Relaxed structures from a DFT study of one added water molecule (whole or as two hydroxyls) in amorphous InGaZnO4 of low density (4.75 g/cm³)

They can include metastable forms and reference structures, such as a clean host or a free molecule. Learned potentials proposed many of the starting structures, and made any amorphous part.

A periodic cell (Ga24H2In24O97Zn24), relaxed in r2SCAN:
171
Lattice="13.9184 0 0 0 13.9184 0 0 0 13.9184" pbc="T T T"
O 6.384 2.18 0.073
O 1.57 6.223 0.275
In 0.184 4.452 0.42
Ga 10.368 10.774 0.463
O 12.257 11.567 0.473
O 9.817 12.596 0.534
O 0.63 0.257 0.624
O 5.843 11.812 0.589
O 13.283 8.696 0.699
In 0.306 10.541 0.813
In 6.066 0.133 0.933
O 11.519 0.786 0.925
O 9.052 2.602 0.868
O 6.676 5.069 1.18
O 10.438 7.21 1.282
In 7.082 10.416 1.383
O 12.97 2.97 1.459
Ga 13.24 1.16 1.55
Zn 7.396 3.259 1.625
In 10.862 2.946 1.74
O 4.619 7.719 1.702
In 0.621 7.372 1.811
Zn 9.756 0.087 1.914
O 13.404 5.678 1.91
O 7.432 8.474 1.892
O 2.482 12.348 1.902
O 7.782 0.312 2.195
O 1.935 9.108 2.151
O 10.393 10.167 2.23
Zn 11.663 6.08 2.353
Zn 12.005 11.637 2.429
In 6.396 6.678 2.472
In 9.332 8.1 2.784
Ga 3.617 8.732 2.831
O 13.846 11.154 2.809
O 5.306 13.313 2.926
O 10.727 4.521 3.041
O 7.848 11.5 3.035
Ga 3.932 12.147 3.008
O 13.463 0.477 3.239
O 4.595 10.381 3.295
O 10.734 12.706 3.296
O 10.403 1.526 3.355
In 0.952 12.912 3.397
O 7.534 3.148 3.54
Ga 7.065 13.108 3.491
O 8.257 6.323 3.596
Zn 0.802 9.636 3.747
Ga 9.558 11.151 3.74
O 13.886 7.949 3.782
O 10.904 7.013 4.036
O 5.52 5.644 4.08
Ga 9.795 5.497 4.244
O 9.135 9.37 4.378
In 11.714 0.273 4.54
In 8.69 1.713 4.519
O 3.583 8.041 4.535
O 2.77 12.623 4.471
Zn 12.249 8.139 4.687
O 7.507 0.041 5.011
In 7.095 4.552 4.982
Ga 5.334 9.955 4.998
O 6.364 8.423 5.238
O 13.537 12.618 5.254
O 1.356 10.225 5.5
O 9.934 11.572 5.502
O 6.843 10.898 5.644
O 9.175 4.674 5.738
Ga 7.936 9.311 5.739
In 5.098 6.777 5.755
H 13.386 1.997 5.899
O 12.117 9.562 5.91
Ga 2.684 11.537 5.921
H 13.734 13.311 5.911
O 10.249 0.635 6.064
O 12.858 1.231 6.137
O 7.593 2.502 6.249
O 4.035 10.329 6.21
Zn 13.488 10.874 6.239
In 2.603 8.637 6.312
Ga 10.594 10.267 6.615
O 6.461 5.514 6.758
In 6.782 0.67 6.9
Zn 9.612 12.917 6.863
O 5.28 12.988 6.961
O 9.106 9.261 7.153
O 3.844 7.301 7.275
Ga 6.645 11.76 7.265
In 8.898 3.585 7.471
Zn 11.452 1.28 7.572
O 2.301 12.123 7.595
O 7.922 13.01 7.723
O 13.642 11.222 8.085
O 10.581 11.465 8.102
Zn 3.834 13.111 8.107
O 1.961 9.07 8.242
O 10.375 2.617 8.406
O 6.926 10.47 8.546
Ga 1.393 10.77 8.635
O 6.017 1.292 8.695
Zn 6.463 5.469 8.655
Zn 8.905 10.397 8.791
Zn 3.632 8.237 9.024
Zn 12.277 12.23 9.028
O 12.198 0.281 9.094
O 7.775 3.826 9.202
O 5.129 4.221 9.399
Ga 6.266 2.828 9.652
O 3.633 13.878 9.797
O 4.271 9.852 9.967
Zn 5.671 0.044 10.148
O 7.219 6.582 10.111
Ga 5.953 10.496 10.099
O 0.601 2.083 10.214
O 4.455 6.975 10.242
Zn 9.937 2.887 10.272
Zn 2.397 1.327 10.363
Ga 12.764 1.405 10.425
O 1.742 11.041 10.415
O 9.527 9.935 10.525
O 9.987 4.937 10.596
O 12.545 11.261 10.747
O 6.114 12.209 10.757
O 11.856 2.924 10.91
In 3.963 5 10.877
O 1.989 5.612 10.908
Zn 2.732 12.591 10.945
Ga 8.423 5.663 11.132
Ga 5.94 7.529 11.115
O 3.131 2.913 11.197
O 5.955 1.793 11.251
In 1.096 3.776 11.333
O 6.661 9.233 11.324
Ga 10.896 10.872 11.296
Zn 3.209 9.995 11.626
Zn 0.23 10.632 11.58
In 11.733 4.878 11.711
O 8.97 2.05 11.773
O 13.884 8.659 11.874
O 10.25 12.5 11.85
O 1.997 0.189 12.046
O 12.944 0.502 12.081
In 8.607 9.032 12.139
O 7.592 4.511 12.326
O 13.678 5.118 12.316
In 1.297 7.058 12.269
O 3.743 11.753 12.417
Ga 7.381 1.557 12.478
O 11.58 6.944 12.483
O 8.774 7.016 12.502
O 2.902 8.399 12.609
Zn 5.627 12.147 12.626
In 4.424 2.306 12.824
O 4.648 4.394 12.81
Ga 0.6 1.061 12.876
O 5.739 6.946 12.873
O 10.947 9.693 12.872
Zn 8.624 12.527 12.911
O 7.137 13.679 12.934
Ga 12.419 8.464 12.978
Zn 9.151 3.492 13.099
O 1.033 2.827 13.231
O 1.146 11.411 13.167
In 11.597 13.327 13.27
Ga 6.218 5.198 13.352
O 10.635 4.655 13.568
Ga 10.175 6.468 13.597
O 8.503 10.46 13.666
Zn 4.141 7.645 13.786
In 2.579 12.945 13.809
O 4.175 0.509 13.905

A periodic cell (Ga24H2In24O97Zn24), relaxed in HSE06:
171
Lattice="13.9184 0 0 0 13.9184 0 0 0 13.9184" pbc="T T T"
O 6.395 2.176 0.048
O 1.524 6.233 0.274
In 0.148 4.46 0.422
Ga 10.395 10.767 0.48
O 12.26 11.592 0.511
O 5.912 11.825 0.583
O 9.816 12.575 0.566
O 0.623 0.294 0.659
O 13.296 8.717 0.698
In 0.295 10.561 0.828
In 6.087 0.148 0.932
O 9.03 2.698 0.905
O 11.494 0.777 0.977
O 6.624 5.145 1.129
O 10.438 7.174 1.3
In 7.115 10.404 1.36
O 12.922 2.973 1.464
Ga 13.223 1.174 1.579
Zn 7.332 3.36 1.552
O 4.626 7.78 1.691
In 10.831 2.915 1.801
In 0.6 7.374 1.809
O 13.4 5.676 1.918
O 7.441 8.469 1.867
O 2.47 12.394 1.912
Zn 9.79 0.005 1.983
O 1.919 9.104 2.152
O 10.405 10.16 2.246
O 7.782 0.335 2.278
Zn 11.655 6.038 2.386
In 6.373 6.709 2.454
Zn 12.003 11.632 2.472
In 9.322 8.065 2.775
Ga 3.6 8.749 2.83
O 13.858 11.169 2.819
O 5.3 13.296 2.898
O 7.862 11.478 3.009
Ga 3.904 12.16 3.023
O 10.723 4.487 3.099
O 13.424 0.469 3.258
O 4.559 10.4 3.32
O 10.315 1.509 3.414
O 10.738 12.682 3.37
In 0.934 12.933 3.419
O 7.321 3.215 3.472
Ga 7.03 13.03 3.492
O 8.246 6.297 3.564
Zn 0.788 9.627 3.743
O 13.88 7.937 3.779
Ga 9.552 11.107 3.762
O 5.493 5.704 4.051
O 10.891 6.997 4.056
In 8.422 1.685 4.23
Ga 9.781 5.498 4.264
O 9.077 9.325 4.351
O 3.551 8.063 4.531
O 2.75 12.631 4.48
In 11.697 0.31 4.595
Zn 12.26 8.093 4.718
In 7.061 4.614 4.957
Ga 5.3 9.945 5.016
O 7.472 13.908 4.991
O 6.324 8.42 5.271
O 13.583 12.623 5.278
O 1.335 10.215 5.5
O 9.859 11.471 5.536
O 6.817 10.88 5.643
In 5.038 6.781 5.742
Ga 7.914 9.295 5.739
O 9.098 4.737 5.754
H 13.466 2.071 5.855
O 12.115 9.536 5.925
Ga 2.648 11.532 5.918
H 13.766 13.328 5.919
O 12.939 1.313 6.104
O 7.631 2.436 6.136
O 10.436 0.477 6.218
O 3.998 10.329 6.213
In 2.571 8.643 6.311
Zn 13.471 10.873 6.256
Ga 10.58 10.195 6.636
O 6.369 5.496 6.721
In 6.82 0.653 6.882
Zn 9.662 12.835 6.926
O 5.296 12.99 6.978
O 3.773 7.28 7.247
O 9.085 9.189 7.151
Ga 6.658 11.761 7.258
In 8.957 3.46 7.359
Zn 11.576 1.273 7.608
O 2.291 12.131 7.588
O 7.933 13.002 7.708
O 13.65 11.219 8.097
O 10.592 11.374 8.128
Zn 3.811 13.147 8.073
O 1.952 9.082 8.241
O 10.447 2.639 8.371
O 6.936 10.479 8.546
Zn 6.525 5.42 8.613
Ga 1.4 10.78 8.641
O 6.022 1.278 8.655
Zn 8.909 10.32 8.802
Zn 3.617 8.222 9.007
O 12.263 0.271 9.149
O 7.802 3.755 9.071
Zn 12.294 12.216 9.052
O 5.17 4.207 9.401
Ga 6.297 2.806 9.606
O 3.614 13.885 9.784
O 4.289 9.827 9.966
Zn 5.657 0.045 10.117
O 7.242 6.568 10.081
Ga 5.955 10.504 10.087
Zn 9.939 2.934 10.223
O 4.463 6.955 10.207
O 0.598 2.104 10.266
Zn 2.389 1.337 10.375
O 1.756 11.055 10.418
Ga 12.767 1.418 10.476
O 10.004 4.977 10.571
O 9.543 9.938 10.556
In 3.975 4.987 10.839
O 12.554 11.248 10.767
O 6.093 12.211 10.757
O 11.838 2.933 10.91
O 2.011 5.605 10.941
Ga 5.95 7.529 11.05
Zn 2.732 12.611 10.964
Ga 8.461 5.712 11.136
O 5.977 1.785 11.221
O 3.14 2.911 11.214
O 6.681 9.225 11.281
Ga 10.912 10.871 11.326
In 1.116 3.784 11.371
Zn 3.221 10.008 11.613
Zn 0.252 10.635 11.589
In 11.739 4.887 11.689
O 8.966 2.087 11.758
O 0.002 8.654 11.883
O 10.282 12.5 11.895
O 1.987 0.198 12.077
O 12.932 0.543 12.147
In 8.593 9.044 12.133
O 7.624 4.558 12.316
O 13.669 5.096 12.314
In 1.333 7.067 12.279
Ga 7.392 1.555 12.45
O 3.737 11.766 12.437
O 11.61 6.959 12.482
O 8.812 7.052 12.495
O 2.924 8.408 12.599
Zn 5.619 12.171 12.631
In 4.459 2.314 12.806
O 4.682 4.397 12.759
O 5.755 6.983 12.819
Ga 0.605 1.086 12.913
O 10.99 9.708 12.895
Zn 8.642 12.522 12.933
O 7.167 13.693 12.949
Ga 12.451 8.472 12.973
Zn 9.172 3.506 13.095
O 1.14 11.43 13.197
O 1.036 2.85 13.267
Ga 6.224 5.245 13.293
In 11.604 13.336 13.313
O 10.646 4.682 13.526
Ga 10.209 6.486 13.588
O 8.529 10.447 13.66
Zn 4.192 7.697 13.766
In 2.581 12.96 13.821
O 4.206 0.516 13.889

A periodic cell (Ga24H2In24O97Zn24), relaxed in r2SCAN:
171
Lattice="13.9184 0 0 0 13.9184 0 0 0 13.9184" pbc="T T T"
O 6.352 2.14 0.035
O 1.518 6.175 0.193
In 0.136 4.392 0.35
Ga 10.335 10.692 0.384
O 12.218 11.462 0.387
O 9.772 12.514 0.461
O 0.629 0.217 0.6
O 13.264 8.635 0.586
O 5.839 11.781 0.553
In 0.345 10.454 0.74
In 6.043 0.095 0.927
O 11.496 0.677 0.939
O 9.005 2.595 0.882
O 6.625 5.098 1.068
O 10.406 7.07 1.208
In 7.048 10.335 1.287
O 12.907 2.898 1.359
Ga 13.236 1.101 1.53
Zn 7.307 3.312 1.49
O 4.587 7.738 1.624
In 0.568 7.312 1.727
In 10.831 2.778 1.776
O 7.414 8.398 1.788
O 13.371 5.601 1.852
O 2.432 12.309 1.892
Zn 9.746 13.842 1.889
O 1.889 9.062 2.053
O 10.358 10.017 2.134
O 7.759 0.269 2.253
Zn 11.612 5.926 2.276
In 6.325 6.665 2.395
Zn 11.997 11.431 2.359
In 9.299 7.99 2.68
O 13.841 11.067 2.69
Ga 3.555 8.701 2.778
O 7.837 11.386 2.948
O 5.29 13.228 2.911
O 10.683 4.391 3.039
Ga 3.866 12.104 3.003
O 13.45 0.514 3.241
O 10.676 12.516 3.156
O 4.532 10.333 3.281
O 10.33 1.338 3.387
O 7.293 3.174 3.407
O 8.204 6.222 3.524
In 0.848 12.833 3.483
Ga 7.028 12.938 3.477
O 13.827 7.922 3.654
Zn 0.775 9.591 3.686
Ga 9.535 10.995 3.66
O 10.861 6.924 3.942
O 5.431 5.648 3.982
In 8.409 1.63 4.12
Ga 9.76 5.427 4.2
O 9.076 9.239 4.296
In 11.74 13.835 4.449
O 3.455 7.988 4.469
O 2.738 12.575 4.472
Zn 12.209 8.046 4.576
In 7.038 4.602 4.88
Ga 5.25 9.88 4.989
O 13.329 12.531 5.037
O 7.581 13.799 4.964
O 6.288 8.346 5.186
O 1.288 10.203 5.437
O 10.025 11.402 5.405
O 6.809 10.815 5.575
O 9.081 4.715 5.723
In 4.953 6.732 5.676
Ga 7.881 9.206 5.662
O 12.183 9.368 5.949
Ga 2.646 11.444 5.891
O 7.636 2.373 6.065
Zn 13.407 10.995 6.124
O 10.744 0.344 6.192
In 2.363 8.49 6.246
O 3.96 10.215 6.207
H 13.483 8.287 6.638
Ga 10.617 10.089 6.561
O 6.33 5.459 6.665
In 6.866 0.59 6.844
O 0.279 7.635 6.834
Zn 9.705 12.742 6.773
O 5.34 12.939 6.951
O 9.071 9.155 7.067
O 3.709 7.236 7.197
Ga 6.688 11.692 7.198
In 8.847 3.482 7.347
O 2.295 12.087 7.559
O 8.019 12.91 7.617
H 0.534 7.871 7.751
Zn 11.249 0.991 7.867
O 13.632 11.076 8.007
O 10.61 11.297 8.042
Zn 3.848 13.04 8.046
O 1.966 9.048 8.273
O 10.206 2.442 8.387
O 6.937 10.418 8.493
O 6.118 1.223 8.647
Zn 6.428 5.417 8.559
Ga 1.401 10.752 8.595
Zn 8.905 10.288 8.714
Zn 3.651 8.229 8.924
Zn 12.301 12.069 8.972
O 7.745 3.791 9.084
O 12.283 0.135 9.166
O 5.108 4.154 9.325
Ga 6.261 2.78 9.592
O 3.646 13.84 9.735
O 4.287 9.832 9.909
O 7.2 6.521 10.022
Ga 5.968 10.472 10.049
Zn 5.673 -0.001 10.09
O 4.454 6.934 10.126
O 0.594 2.029 10.2
Zn 9.855 2.844 10.24
Zn 2.395 1.277 10.308
O 1.734 11.049 10.374
Ga 12.78 1.345 10.457
O 9.964 4.879 10.493
O 9.519 9.874 10.456
O 12.537 11.175 10.713
O 6.143 12.177 10.724
O 11.798 2.844 10.809
In 3.953 4.968 10.788
O 1.981 5.576 10.848
Zn 2.739 12.58 10.922
Ga 8.404 5.603 11.045
Ga 5.929 7.496 11.007
O 3.126 2.87 11.128
O 5.931 1.75 11.2
O 6.668 9.184 11.242
Ga 10.876 10.814 11.24
In 1.112 3.733 11.293
Zn 3.205 9.979 11.547
Zn 0.239 10.583 11.534
In 11.712 4.805 11.609
O 8.94 1.995 11.759
O 13.872 8.606 11.77
O 10.246 12.451 11.791
O 2.014 0.169 12.026
O 12.938 0.48 12.114
In 8.603 8.964 12.064
O 13.647 5.031 12.235
In 1.293 7.026 12.201
O 7.575 4.457 12.252
Ga 7.34 1.514 12.439
O 8.755 6.949 12.415
O 11.567 6.885 12.376
O 3.74 11.725 12.385
O 2.884 8.383 12.531
Zn 5.615 12.13 12.589
O 4.632 4.357 12.722
In 4.39 2.267 12.775
O 5.706 6.931 12.768
O 10.902 9.606 12.792
Zn 8.602 12.479 12.823
Ga 0.619 1.033 12.869
Ga 12.403 8.407 12.872
O 7.123 13.645 12.927
Zn 9.135 3.434 13.083
O 1.137 11.386 13.109
O 1.07 2.797 13.203
Ga 6.193 5.192 13.237
In 11.591 13.246 13.249
O 10.622 4.595 13.452
Ga 10.168 6.398 13.491
O 8.471 10.396 13.581
Zn 4.134 7.654 13.707
In 2.565 12.903 13.804
O 4.165 0.475 13.884

A periodic cell (Ga24H2In24O97Zn24), relaxed in HSE06:
171
Lattice="13.9184 0 0 0 13.9184 0 0 0 13.9184" pbc="T T T"
O 6.366 2.134 0.017
O 1.482 6.177 0.186
In 0.099 4.399 0.344
Ga 10.354 10.693 0.384
O 12.222 11.478 0.403
O 5.891 11.771 0.531
O 9.78 12.507 0.475
O 0.62 0.241 0.615
O 13.28 8.649 0.576
In 0.335 10.466 0.738
In 6.048 0.087 0.895
O 9.021 2.654 0.915
O 11.498 0.673 0.974
O 6.597 5.104 1.066
O 10.389 7.045 1.222
In 7.093 10.338 1.279
O 12.881 2.906 1.383
Zn 7.297 3.325 1.502
Ga 13.236 1.119 1.554
O 4.593 7.752 1.631
In 0.553 7.312 1.718
In 10.823 2.764 1.84
O 13.356 5.609 1.837
O 7.415 8.401 1.79
O 2.43 12.332 1.883
Zn 9.749 13.822 1.915
O 1.888 9.041 2.055
O 10.356 10.021 2.136
O 7.745 0.268 2.229
Zn 11.601 5.909 2.3
In 6.32 6.671 2.38
Zn 11.995 11.419 2.374
In 9.291 7.976 2.681
O 13.853 11.071 2.682
Ga 3.548 8.69 2.789
O 7.837 11.395 2.944
O 5.276 13.213 2.867
Ga 3.852 12.101 2.999
O 10.697 4.376 3.097
O 10.682 12.507 3.186
O 13.455 0.52 3.261
O 4.503 10.331 3.302
O 10.3 1.327 3.418
O 7.267 3.176 3.426
Ga 7.007 12.944 3.446
O 8.202 6.208 3.513
In 0.843 12.834 3.481
O 13.818 7.91 3.641
Zn 0.769 9.577 3.67
Ga 9.525 10.983 3.664
O 5.431 5.674 3.969
O 10.846 6.925 3.96
In 8.373 1.626 4.116
Ga 9.754 5.431 4.221
O 9.038 9.229 4.277
O 3.428 7.967 4.47
O 2.721 12.561 4.464
In 11.754 13.827 4.457
Zn 12.225 8.007 4.604
In 7.027 4.632 4.863
O 7.514 13.815 4.933
Ga 5.244 9.879 5
O 13.329 12.507 5.016
O 6.268 8.343 5.211
O 1.283 10.177 5.43
O 10.008 11.362 5.411
O 6.8 10.799 5.588
O 9.049 4.742 5.737
In 4.931 6.728 5.667
Ga 7.871 9.193 5.664
Ga 2.63 11.423 5.877
O 12.179 9.342 5.969
O 7.679 2.337 6.071
Zn 13.406 10.976 6.123
O 10.814 0.298 6.219
In 2.354 8.477 6.246
O 3.941 10.2 6.198
O 6.293 5.445 6.644
Ga 10.611 10.059 6.566
H 13.464 8.262 6.692
In 6.862 0.584 6.835
Zn 9.74 12.717 6.784
O 0.267 7.621 6.878
O 5.347 12.936 6.971
O 9.067 9.123 7.061
O 3.688 7.221 7.183
Ga 6.703 11.7 7.194
In 8.854 3.48 7.33
O 2.294 12.078 7.538
O 8.031 12.924 7.579
H 0.557 7.881 7.777
Zn 11.291 1.042 7.861
O 13.645 11.096 8.001
O 10.614 11.27 8.037
Zn 3.821 13.069 8.018
O 1.959 9.045 8.265
O 10.236 2.487 8.363
Zn 6.424 5.397 8.545
O 6.957 10.438 8.496
O 6.097 1.216 8.624
Ga 1.406 10.751 8.587
Zn 8.92 10.255 8.718
Zn 3.646 8.205 8.916
O 7.729 3.769 9.043
Zn 12.314 12.08 8.972
O 12.294 0.156 9.174
O 5.095 4.14 9.318
Ga 6.25 2.769 9.561
O 3.619 13.845 9.723
O 4.304 9.796 9.911
O 7.204 6.51 10.014
Ga 5.97 10.465 10.035
Zn 5.648 0 10.075
O 4.459 6.911 10.126
O 0.587 2.049 10.22
Zn 9.862 2.869 10.225
Zn 2.386 1.29 10.321
O 1.748 11.047 10.362
Ga 12.776 1.358 10.475
O 9.969 4.909 10.469
O 9.532 9.892 10.473
O 12.543 11.165 10.7
O 6.109 12.169 10.709
O 11.793 2.857 10.802
In 3.951 4.953 10.779
O 1.989 5.567 10.879
Zn 2.728 12.589 10.929
Ga 8.423 5.632 11.05
Ga 5.934 7.488 10.991
O 5.936 1.752 11.181
O 3.121 2.869 11.16
O 6.681 9.175 11.22
In 1.111 3.737 11.317
Ga 10.893 10.823 11.257
Zn 3.215 9.982 11.54
Zn 0.251 10.587 11.523
In 11.709 4.82 11.586
O 8.936 2.021 11.755
O 13.904 8.601 11.772
O 10.28 12.458 11.821
O 1.99 0.168 12.038
O 12.923 0.504 12.139
In 8.6 8.979 12.05
O 13.629 5.011 12.229
In 1.324 7.036 12.208
O 7.606 4.495 12.264
Ga 7.343 1.514 12.416
O 11.587 6.901 12.374
O 8.787 6.984 12.4
O 3.727 11.733 12.394
O 2.907 8.383 12.532
Zn 5.608 12.121 12.579
O 4.662 4.356 12.695
In 4.418 2.276 12.771
O 5.726 6.94 12.758
O 10.939 9.623 12.796
Zn 8.624 12.493 12.835
Ga 0.61 1.044 12.885
Ga 12.429 8.415 12.859
O 7.134 13.648 12.903
Zn 9.152 3.442 13.095
O 1.129 11.394 13.118
O 1.042 2.809 13.22
Ga 6.205 5.202 13.228
In 11.6 13.259 13.282
O 10.627 4.623 13.412
Ga 10.19 6.419 13.483
O 8.498 10.384 13.577
Zn 4.171 7.675 13.707
In 2.56 12.914 13.802
O 4.176 0.482 13.862
